Relaxed structures: P21/c Pd7Se2(10-1) on P42/mnm MgSb2O6(001)

2 cells of Pd7Se2(10-1) on 5 of MgSb2O6(001), with [010] along [120]; the film is strained by −2.5% and −3.1% in the plane and +4.1% along its normal. The learned potential PET-MAD placed the film on the substrate, for up to three pairs of terminations. DFT then relaxed up to 6 Å on each side of the interface, with the rest of the substrate held and the rest of the film rigid, and the same atoms of each slab alone.

The interface (20 Mg, 120 O, 70 Pd, 40 Sb and 20 Se atoms), relaxed in r2SCAN+rVV10:
270
Lattice="4.6503 9.3006 0 -9.3006 4.6503 0 0 0 44.8" pbc="T T F"
O -5.927 3.37 6.97
O -1.277 3.37 6.97
O -8.02 5.928 6.974
O -3.37 5.928 6.974
O 1.28 5.928 6.974
O -5.927 8.02 6.97
O -1.277 8.02 6.97
O 3.373 8.02 6.97
O -3.37 10.578 6.974
O 1.28 10.578 6.974
Sb 0 0 7.41
Sb -4.65 4.65 7.41
Sb 0 4.65 7.41
Sb -4.65 9.3 7.41
Sb 0 9.3 7.41
Mg -2.326 2.324 8.584
Mg -6.976 6.974 8.584
Mg -2.326 6.974 8.584
Mg 2.325 6.974 8.584
Mg -2.326 11.624 8.584
O -0.915 0.913 8.886
O -3.736 3.735 8.886
O 0.914 3.735 8.886
O -5.565 5.564 8.886
O -0.915 5.564 8.886
O -3.736 8.385 8.886
O 0.914 8.385 8.886
O -5.565 10.214 8.886
O -0.915 10.214 8.886
O -3.736 13.035 8.886
O -6.056 3.246 10.382
O -1.405 3.246 10.382
Sb -9.299 4.649 10.422
Sb -4.649 4.649 10.422
Sb 0.001 4.649 10.422
O -7.896 6.054 10.383
O -3.246 6.054 10.383
O 1.405 6.054 10.383
O -6.056 7.896 10.382
O -1.405 7.896 10.382
O 3.245 7.897 10.382
Sb -4.649 9.299 10.422
Sb 0.001 9.299 10.422
O -3.246 10.704 10.383
O 1.405 10.704 10.383
O -0.921 0.924 11.887
Sb -2.325 2.325 11.881
O -3.727 3.727 11.888
O 0.923 3.727 11.888
O -5.572 5.574 11.887
O -0.921 5.574 11.887
Sb -6.975 6.975 11.881
Sb -2.325 6.975 11.881
Sb 2.326 6.975 11.881
O -3.727 8.378 11.888
O 0.923 8.378 11.888
O -5.572 10.225 11.887
O -0.921 10.225 11.887
Sb -2.325 11.625 11.881
O -3.727 13.028 11.888
Mg 0 0 13.45
O -6.087 3.213 13.45
O -1.437 3.213 13.45
Mg -4.65 4.65 13.45
Mg 0 4.65 13.45
O -7.864 6.087 13.45
O -3.213 6.087 13.45
O 1.437 6.087 13.45
O -6.087 7.864 13.45
O -1.437 7.864 13.45
O 3.213 7.864 13.45
Mg -4.65 9.301 13.45
Mg 0 9.301 13.45
O -3.213 10.737 13.45
O 1.437 10.737 13.45
O -0.921 0.921 15.035
Sb -2.325 2.325 15
O -3.729 3.729 15.035
O 0.921 3.729 15.035
O -5.571 5.571 15.035
O -0.921 5.571 15.035
Sb -6.975 6.975 15
Sb -2.325 6.975 15
Sb 2.325 6.975 15
O -3.729 8.38 15.035
O 0.921 8.38 15.035
O -5.571 10.221 15.035
O -0.921 10.221 15.035
Sb -2.325 11.626 15
O -3.729 13.03 15.035
Sb 0 0 16.526
O -6.055 3.246 16.491
O -1.404 3.246 16.491
Sb -4.65 4.65 16.526
Sb 0 4.65 16.526
O -7.896 6.055 16.491
O -3.246 6.055 16.491
O 1.404 6.055 16.491
O -6.055 7.896 16.491
O -1.404 7.896 16.491
O 3.246 7.896 16.491
Sb -4.65 9.301 16.526
Sb 0 9.301 16.526
O -3.246 10.705 16.491
O 1.404 10.705 16.491
O -0.888 0.888 18.077
Mg -2.325 2.325 18.077
O -3.762 3.762 18.077
O 0.888 3.762 18.077
O -5.539 5.539 18.077
O -0.888 5.539 18.077
Mg -6.975 6.975 18.077
Mg -2.325 6.975 18.077
Mg 2.325 6.975 18.077
O -3.762 8.412 18.077
O 0.888 8.412 18.077
O -5.539 10.189 18.077
O -0.888 10.189 18.077
Mg -2.325 11.626 18.077
O -3.762 13.063 18.077
Sb -9.295 4.646 19.637
Sb -4.656 4.627 19.623
Sb 0.011 4.661 19.637
O -7.889 6.042 19.628
O -3.243 6.024 19.645
O -6.047 7.912 19.621
Sb -4.65 9.319 19.631
Sb -0.005 9.306 19.627
O -6.081 3.249 19.687
O -1.412 3.268 19.651
O 1.409 6.07 19.685
O -1.433 7.933 19.66
O 3.246 7.898 19.674
O -3.224 10.679 19.68
O 1.405 10.705 19.661
O -0.923 0.914 21.12
Sb -2.307 2.332 21.132
O -3.773 3.682 21.138
O 0.927 3.734 21.12
O -5.558 5.573 21.091
O -0.914 5.627 21.095
Sb -6.951 6.984 21.083
Sb -2.358 6.973 21.123
O -3.789 8.341 21.117
O 0.936 8.404 21.118
O -5.586 10.21 21.14
O -0.881 10.261 21.137
O -3.783 12.973 21.129
Sb 2.342 6.997 21.182
Sb -2.343 11.613 21.191
O -7.836 5.913 22.48
O -1.407 3.369 22.565
Mg -4.738 4.627 22.699
O -3.305 6.066 22.656
O 1.438 6.126 22.718
O -6.225 7.782 22.737
O -1.47 7.878 22.652
Mg 0.104 9.359 22.688
O -3.269 10.683 22.702
O -6.184 3.201 22.793
Mg -0.051 4.837 22.78
O 3.144 7.894 22.812
Mg -4.714 9.182 22.77
Mg 4.611 9.265 22.799
O 1.64 10.756 22.794
Sb -7.664 7.064 24.03
Sb -1.98 2.497 24.233
Sb -2.368 6.949 24.18
O -0.917 10.235 24.221
O -0.261 1.516 24.303
O -1.123 5.547 24.32
O -3.816 8.19 24.333
O -5.427 10.173 24.332
Sb -2.575 11.609 24.324
O 0.927 4.077 24.398
Sb 2.404 6.769 24.351
O -3.853 13.07 24.409
O 0.759 8.492 24.474
O -4.461 4.086 24.61
O -6.6 6.196 25.31
Se -0.651 8.916 25.379
Pd -4.546 9.19 25.946
Se -4.12 4.517 26.218
Pd -8.018 4.739 26.223
Se -0.112 5.238 26.778
Pd -2.577 6.19 26.775
Se 2.26 9.88 26.908
Pd -2.881 11.402 27.012
Pd 1.977 6.511 27.184
Pd -5.246 6.818 27.176
Pd -0.501 10.145 27.421
Pd -0.515 1.91 27.604
Pd -3.233 2.827 27.715
Pd 1.669 3.757 27.678
Pd 4.035 8.306 27.751
Se -5.099 10.482 27.818
Pd -5.744 4.105 27.922
Pd -0.514 7.385 27.855
Pd -2.9 8.724 27.954
Se -7.501 6.013 28.168
Pd -1.08 4.263 28.728
Pd 1.478 8.745 28.9
Se -3.862 6.97 29.295
Se -1.427 11.501 29.361
Pd -7.997 4.181 29.731
Pd -5.72 8.964 29.679
Pd 1.144 5.555 29.758
Pd -3.628 4.603 29.909
Pd -1.123 0.821 30.006
Pd -1.193 9.148 30.049
Pd -3.57 10.723 30.099
Pd -5.952 6.158 30.247
Pd 0.863 11.057 30.231
Pd -1.54 6.417 30.253
Pd 0.873 2.687 30.353
Pd 3.284 7.195 30.42
Se -1.827 3.084 30.803
Se 0.543 7.624 30.859
Pd -3.391 8.255 31.347
Pd -5.671 3.591 31.363
Se -7.189 8.77 31.869
Se -4.864 13.42 31.869
Pd -0.611 4.57 32.277
Pd 1.714 9.22 32.277
Pd -3.146 5.712 32.441
Pd -0.821 10.362 32.441
Pd -7.523 5.402 32.472
Pd -5.198 10.053 32.472
Pd -0.88 1.682 32.786
Pd 1.445 6.332 32.786
Pd -5.463 7.25 32.788
Pd -3.138 11.9 32.788
Pd -3.322 2.957 32.896
Pd -0.997 7.608 32.896
Se -5.344 4.904 33.451
Se -3.019 9.554 33.451
Pd 1.366 2.991 33.947
Pd 3.691 7.642 33.947
Se -1.53 5.834 34.516
Se 0.796 10.484 34.516
Pd -3.449 7.515 34.732
Pd -1.124 12.165 34.732
Pd -1.286 3.38 34.875
Pd 1.039 8.031 34.875
Pd -8.06 4.473 35.01
Pd -5.735 9.123 35.01
Pd -3.627 4.711 35.197
Pd 0.748 5.288 35.216
Pd -1.302 9.361 35.197
Pd 3.073 9.938 35.216
Pd -5.838 6.369 35.708
Pd -3.513 11.019 35.708
Se 0.433 1.939 35.969
Se 2.758 6.589 35.969
Pd -3.398 2.421 36.606
Pd -1.073 7.071 36.606
Pd 1.71 3.567 37.214
Pd -5.476 4.003 37.203
Pd 4.036 8.217 37.214
Pd -3.15 8.653 37.203
Pd -1.093 4.421 37.341
Pd 1.233 9.072 37.341
Pd -3.407 5.858 37.532
Pd -1.081 10.508 37.532
Pd -7.756 5.327 37.741
Pd -5.431 9.977 37.741
Pd -1.117 1.665 37.777
Pd 1.208 6.316 37.777
Se -5.232 7.458 37.857
Se -2.907 12.108 37.857

The strained slab of P21/c Pd7Se2(10-1) alone (70 Pd and 20 Se atoms), relaxed in r2SCAN+rVV10:
90
Lattice="4.6503 9.3006 0 -9.3006 4.6503 0 0 0 25.6" pbc="T T F"
Se -4.462 4.713 6.9
Se -2.136 9.364 6.9
Pd -7.668 4.67 7.276
Pd -5.342 9.32 7.276
Se -0.242 5.377 7.489
Se 2.083 10.027 7.489
Pd -5.423 6.696 8.13
Pd -3.098 11.347 8.13
Pd -2.734 5.819 8.194
Pd -0.409 10.469 8.194
Pd -0.596 1.946 8.26
Pd -3.136 3.025 8.348
Pd 1.729 6.597 8.26
Pd -0.811 7.675 8.348
Pd 1.579 3.864 8.388
Pd 3.904 8.514 8.388
Pd -5.614 4.025 8.903
Pd -3.289 8.675 8.903
Se -7.645 6.204 9.031
Se -5.32 10.854 9.031
Pd -0.967 4.226 9.562
Pd 1.358 8.877 9.561
Se -3.819 6.884 10.362
Se -1.494 11.534 10.362
Pd -8.028 4.189 10.48
Pd -5.703 8.839 10.48
Pd -1.162 0.816 10.748
Pd 1.163 5.466 10.748
Pd -3.57 4.524 10.794
Pd -1.245 9.175 10.794
Pd -1.465 6.424 11.032
Pd 0.86 11.074 11.032
Pd -5.978 6.108 11.08
Pd -3.653 10.758 11.08
Pd 0.851 2.632 11.267
Pd 3.176 7.283 11.267
Se -1.755 3.053 11.619
Se 0.571 7.703 11.619
Pd -5.665 3.618 12.25
Pd -3.34 8.268 12.25
Se -7.189 8.798 12.714
Se -4.864 13.448 12.714
Pd -0.611 4.598 13.122
Pd 1.714 9.249 13.122
Pd -7.523 5.43 13.317
Pd -3.146 5.74 13.286
Pd -5.198 10.081 13.317
Pd -0.82 10.39 13.286
Pd -0.88 1.71 13.631
Pd 1.446 6.36 13.631
Pd -5.463 7.278 13.632
Pd -3.138 11.928 13.632
Pd -3.322 2.986 13.741
Pd -0.997 7.636 13.741
Se -5.344 4.932 14.296
Se -3.019 9.582 14.296
Pd 1.366 3.02 14.792
Pd 3.691 7.67 14.792
Se -1.529 5.862 15.361
Se 0.796 10.512 15.361
Pd -5.774 2.893 15.577
Pd -3.449 7.543 15.577
Pd -1.286 3.409 15.72
Pd 1.039 8.059 15.72
Pd -8.06 4.501 15.855
Pd -5.735 9.151 15.855
Pd -3.626 4.739 16.041
Pd -1.301 9.389 16.041
Pd 0.748 5.316 16.061
Pd 3.073 9.966 16.061
Pd -5.838 6.397 16.553
Pd -3.513 11.047 16.553
Se 0.433 1.967 16.814
Se 2.758 6.617 16.814
Pd -3.398 2.449 17.451
Pd -1.072 7.099 17.451
Pd -5.475 4.031 18.048
Pd -3.15 8.681 18.048
Pd 1.711 3.595 18.059
Pd 4.036 8.246 18.059
Pd -1.092 4.45 18.186
Pd 1.233 9.1 18.186
Pd -3.406 5.886 18.377
Pd -1.081 10.536 18.377
Pd -1.117 1.694 18.622
Pd -7.755 5.355 18.586
Pd 1.208 6.344 18.622
Pd -5.43 10.005 18.586
Se -5.232 7.486 18.702
Se -2.907 12.137 18.702
